Relaxed point defects in Ge2Te3 (P-1)

Each is one defect in a periodic cell, named by the atoms that it adds and removes. Nearby atoms may have rearranged, and its site needn't be the most stable one. Unless it was free, the lattice is the bulk crystal's, which may come from another functional.

One Ge vacancy (Ge31Te48), relaxed in r2SCAN+rVV10:
79
Lattice="15.2429 -0.0465 0.0031 -22.7766 -13.3303 -0.0257 21.8787 1.5206 -13.8161" pbc="T T T"
Te 4.789 -11.615 -12.388
Te 1.41 -9.5 -12.413
Te 9.144 -9.418 -12.416
Te 5.271 -7.477 -12.446
Te 16.319 -5.139 -12.394
Te -2.448 -11.786 -12.27
Te 8.755 -5.102 -12.338
Te 14.614 -7.695 -12.071
Te 12.631 -2.919 -11.984
Te 24.135 -0.66 -12.017
Te 16.552 -0.575 -12.029
Te 20.263 -3.116 -11.913
Ge 7.736 -7.383 -11.72
Ge 12.922 -9.62 -10.914
Ge 4.955 -9.496 -10.876
Ge 14.746 -3.909 -10.83
Ge 22.373 -3.984 -10.687
Ge 18.575 0.371 -10.733
Ge 26.091 0.388 -10.692
Ge 10.576 -9.429 -10.216
Ge 2.667 -9.434 -10.085
Ge 23.488 -1.974 -9.879
Ge 15.866 -1.935 -9.923
Ge 19.634 -1.645 -9.867
Ge 12.024 -1.536 -9.873
Ge 15.051 -7.441 -9.378
Ge 7.675 -7.445 -9.297
Te 2.325 -7.183 -8.906
Te 2.498 -11.588 -8.658
Te -4.898 -11.52 -8.739
Te 6.442 -9.654 -8.749
Te 13.876 -5.246 -8.729
Te -1.199 -9.613 -8.555
Te 10.16 -7.434 -8.61
Te 6.502 -5.279 -8.529
Te 21.636 -0.921 -8.375
Te 14.041 -0.832 -8.406
Te 10.214 -2.557 -8.309
Te 17.796 -2.639 -8.327
Te -7.386 -10.971 -5.452
Te -3.526 -9.264 -5.516
Te 4.081 -9.253 -5.466
Te 0.267 -11.12 -5.296
Te 0.153 -6.669 -5.345
Te 7.838 -6.672 -5.291
Te 4.23 -4.429 -5.268
Te 11.805 -4.39 -5.284
Te 15.509 -2.325 -5.178
Te 7.893 -2.285 -5.122
Te 19.382 -0.212 -5.133
Te 11.76 -0.122 -5.074
Ge -0.959 -4.469 -4.594
Ge 6.7 -4.495 -4.529
Ge -5.368 -10.256 -3.982
Ge 2.269 -10.25 -3.894
Ge -1.601 -9.953 -3.903
Ge -9.196 -9.896 -3.91
Ge 3.98 -2.351 -3.761
Ge 11.581 -2.331 -3.737
Ge -4.285 -12.247 -3.103
Ge -8.05 -7.904 -3.106
Ge -0.478 -7.93 -3.14
Ge -11.856 -12.171 -3.01
Ge 1.689 -2.319 -3.003
Ge 9.304 -2.308 -2.934
Ge -0.997 -4.485 -2.163
Ge 6.656 -4.526 -2.096
Te -5.932 -8.791 -1.91
Te 1.631 -8.752 -1.882
Te -9.816 -11.177 -1.741
Te -2.342 -11.192 -1.748
Te 16.816 -0.194 -1.576
Te -2.106 -6.717 -1.529
Te 5.265 -2.443 -1.477
Te 12.922 -2.433 -1.486
Te 9.241 -0.131 -1.503
Te 5.625 -6.785 -1.404
Te 1.46 -4.357 -1.433
Te 9.104 -4.341 -1.339
